Relaxed surfaces of YHf3N4 (R-3m)

Miller indices refer to the conventional cell with roughly a = 3.3 Å, c = 31.7 Å. A slab's termination, or an adsorbate's site, needn't be the most stable one. Unless it was free, the lattice is the bulk crystal's, which may come from another functional.

A (01-18) slab (12 Hf, 16 N and 4 Y atoms), relaxed in RPBE:
32
Lattice="3.2826 0 0 0 13.1882 0 0 0 22.4831" pbc="T T F"
N 0 3.173 7.643
Y 1.641 5.034 7.68
N 0 0.001 7.761
N 0 6.867 7.756
N 0 10.01 7.787
Hf 1.641 1.638 7.859
Hf 1.641 8.393 7.929
Hf 1.641 11.603 7.966
N 1.641 1.606 9.948
N 1.641 5.16 9.999
N 1.641 8.354 10.005
Y 0 3.403 10.098
Hf 0 6.698 10.125
N 1.641 11.606 10.074
Hf 0 0.03 10.154
Hf 0 9.989 10.182
Hf 1.641 5.102 12.329
Hf 1.641 8.332 12.301
Y 1.641 1.729 12.385
N 0 6.714 12.409
Hf 1.641 11.622 12.358
N 0 3.526 12.535
N 0 9.967 12.478
N 0 13.161 12.484
Hf 0 6.718 14.517
Hf 0 3.495 14.624
Hf 0 9.927 14.554
N 1.641 5.132 14.722
N 1.641 8.311 14.696
N 1.641 11.453 14.727
Y 0 0.099 14.803
N 1.641 1.96 14.84

A (01-18) slab with H added as an adsorbate (1 H, 24 Hf, 32 N and 8 Y atoms), relaxed in RPBE with the first 32 atoms held:
65
Lattice="6.5653 0 0 0 13.1882 0 0 0 22.4831" pbc="T T F"
N 0 3.173 6.393
N 3.283 3.173 6.393
Y 1.641 5.034 6.43
Y 4.924 5.034 6.43
N 0 0.001 6.511
N 3.283 0.001 6.511
N 0 6.867 6.506
N 3.283 6.867 6.506
N 0 10.01 6.537
N 3.283 10.01 6.537
Hf 1.641 1.638 6.609
Hf 4.924 1.638 6.609
Hf 1.641 8.393 6.679
Hf 4.924 8.393 6.679
Hf 1.641 11.603 6.716
Hf 4.924 11.603 6.716
N 1.641 1.606 8.698
N 4.924 1.606 8.698
N 1.641 5.16 8.749
N 4.924 5.16 8.749
Y 0 3.403 8.848
Y 3.283 3.403 8.848
N 1.641 8.354 8.755
N 4.924 8.354 8.755
N 1.641 11.606 8.824
N 4.924 11.606 8.824
Hf 0 0.03 8.904
Hf 3.283 0.03 8.904
Hf 0 6.698 8.875
Hf 3.283 6.698 8.875
Hf 0 9.989 8.932
Hf 3.283 9.989 8.932
Y 1.641 1.73 11.134
Y 4.924 1.73 11.134
Hf 1.619 5.126 11.09
Hf 4.946 5.126 11.09
Hf 1.618 8.312 11.063
Hf 4.947 8.312 11.063
Hf 1.641 11.614 11.105
Hf 4.924 11.614 11.105
N 0 6.715 11.179
N 3.283 6.716 11.179
N 0 9.965 11.243
N 3.283 9.953 11.239
N 0 13.158 11.235
N 3.283 13.158 11.232
N 0 3.532 11.298
N 3.283 3.538 11.295
Hf 3.282 6.713 13.29
Hf 0 9.927 13.318
Hf 3.283 9.93 13.304
Hf 0 3.489 13.385
Hf 3.283 3.493 13.369
N 1.654 5.123 13.446
N 4.911 5.123 13.446
N 1.653 8.321 13.403
N 4.912 8.321 13.403
Hf 0 6.711 13.526
N 1.64 11.451 13.479
N 4.925 11.452 13.479
Y 0 0.101 13.554
Y 3.283 0.103 13.552
N 1.639 1.953 13.586
N 4.926 1.953 13.586
H 0 6.773 15.449

A (01-18) slab with H added as an adsorbate (1 H, 24 Hf, 32 N and 8 Y atoms), relaxed in RPBE with the first 32 atoms held:
65
Lattice="6.5653 0 0 0 13.1882 0 0 0 22.4831" pbc="T T F"
N 0 3.173 6.393
N 3.283 3.173 6.393
Y 1.641 5.034 6.43
Y 4.924 5.034 6.43
N 0 0.001 6.511
N 3.283 0.001 6.511
N 0 6.867 6.506
N 3.283 6.867 6.506
N 0 10.01 6.537
N 3.283 10.01 6.537
Hf 1.641 1.638 6.609
Hf 4.924 1.638 6.609
Hf 1.641 8.393 6.679
Hf 4.924 8.393 6.679
Hf 1.641 11.603 6.716
Hf 4.924 11.603 6.716
N 1.641 1.606 8.698
N 4.924 1.606 8.698
N 1.641 5.16 8.749
N 4.924 5.16 8.749
Y 0 3.403 8.848
Y 3.283 3.403 8.848
N 1.641 8.354 8.755
N 4.924 8.354 8.755
N 1.641 11.606 8.824
N 4.924 11.606 8.824
Hf 0 0.03 8.904
Hf 3.283 0.03 8.904
Hf 0 6.698 8.875
Hf 3.283 6.698 8.875
Hf 0 9.989 8.932
Hf 3.283 9.989 8.932
Hf 1.641 8.338 11.049
Hf 4.924 8.335 11.045
Hf 1.641 5.106 11.074
Hf 4.924 5.104 11.072
Hf 1.641 11.632 11.132
Hf 4.924 11.643 11.129
Y 1.641 1.713 11.154
Y 4.924 1.704 11.166
N 0.002 6.713 11.16
N 3.281 6.713 11.16
N 3.29 9.965 11.229
N 6.558 9.965 11.23
N 3.286 3.532 11.286
N 6.562 3.532 11.286
N 3.285 13.151 11.273
N 6.563 13.152 11.273
Hf 0 6.718 13.265
Hf 3.283 6.718 13.265
Hf 3.283 9.923 13.302
Hf 6.565 9.923 13.302
Hf 0.004 3.505 13.372
Hf 3.279 3.504 13.372
N 1.641 8.309 13.441
N 4.924 8.304 13.435
N 1.641 11.388 13.367
N 1.641 2.035 13.501
N 1.642 5.141 13.468
N 4.924 5.145 13.463
N 4.924 11.449 13.505
N 4.924 1.966 13.62
Y 0.059 0.107 13.741
Y 3.223 0.106 13.74
H 1.642 0.024 15.35
